Relaxed surfaces of Hf5TiC5 (C2/m)

Miller indices refer to the conventional cell with roughly a = 10.3 Å, b = 4.6 Å, c = 6.5 Å, beta = 108.5°. A slab's termination, or an adsorbate's site, needn't be the most stable one. Unless it was free, the lattice is the bulk crystal's, which may come from another functional.

A (010) slab (25 C, 25 Hf and 5 Ti atoms), relaxed in r2SCAN:
55
Lattice="6.5139 0 0 -3.2619 9.7042 0 0 0 24.1703" pbc="T T F"
Hf 0 0 7.422
C -1.631 4.852 7.413
C 1.64 1.6 7.473
C 4.878 1.594 7.518
Hf 3.334 3.156 7.549
Hf -0.082 6.548 7.549
C -1.626 8.11 7.518
C 1.612 8.104 7.473
Hf -0.061 3.164 7.595
Hf 3.313 6.54 7.595
Ti 3.257 0 7.717
C 3.257 0 9.774
Hf 4.837 1.641 9.825
Hf 1.688 1.681 9.817
C -0.019 3.241 9.759
C 3.278 3.253 9.762
Hf 1.626 4.852 9.796
C -0.026 6.451 9.762
C 3.271 6.463 9.759
Hf 1.564 8.023 9.817
Hf -1.585 8.063 9.825
Ti -1.631 4.852 9.852
Hf 0 0 12.085
Ti 3.257 0 12.085
C 1.647 1.623 12.085
C 4.87 1.603 12.085
Hf -0.061 3.168 12.085
Hf 3.316 3.198 12.085
C -1.631 4.852 12.085
Hf -0.064 6.506 12.085
Hf 3.313 6.536 12.085
C -1.618 8.102 12.085
C 1.605 8.081 12.085
Hf 4.837 1.641 14.346
Ti -1.631 4.852 14.318
Hf -1.585 8.063 14.346
C 3.257 0 14.397
Hf 1.688 1.681 14.354
C -0.019 3.241 14.412
C 3.278 3.253 14.409
Hf 1.626 4.852 14.375
C -0.026 6.451 14.409
C 3.271 6.463 14.412
Hf 1.564 8.023 14.354
Ti 3.257 0 16.453
Hf -0.061 3.164 16.575
Hf 3.334 3.156 16.621
Hf -0.082 6.548 16.621
Hf 3.313 6.54 16.575
Hf 0 0 16.749
C 1.64 1.6 16.697
C 4.878 1.594 16.652
C -1.626 8.11 16.652
C 1.612 8.104 16.697
C -1.631 4.852 16.758

A (20-1) slab (15 C, 15 Hf and 3 Ti atoms), relaxed in r2SCAN with the first 11 atoms held:
33
Lattice="4.5852 0 0 2.2926 6.8873 0 0 0 26.5969" pbc="T T F"
Hf 2.293 4.607 12.089
C 4.585 0.036 12.174
C 2.293 2.311 12.184
Ti 4.585 2.311 12.184
C 4.585 4.587 12.194
Hf 2.293 0.016 12.278
Hf 2.293 2.263 14.448
C 2.293 0.029 14.496
Hf 4.585 0.096 14.508
C 4.585 2.33 14.46
Hf 4.585 4.623 14.478
Hf 4.585 6.867 7.486
C 2.293 2.296 7.569
C 4.585 4.619 7.625
C 2.293 6.831 7.579
Hf 4.585 2.318 7.662
Ti 2.293 4.629 7.78
Hf 4.585 0.03 9.892
Hf 2.293 2.337 9.914
C 4.585 2.297 9.879
Hf 4.585 4.527 9.893
C 2.293 4.612 9.858
Ti 2.293 0.025 16.707
Hf 4.585 2.338 16.68
C 4.585 0.04 16.786
C 2.293 2.303 16.797
Hf 2.293 4.646 16.802
C 4.585 4.668 16.786
Hf 2.293 2.312 18.945
Hf 4.585 4.746 18.994
Hf 2.293 6.88 18.955
C 2.293 0.069 19.127
C 2.293 4.622 19.089
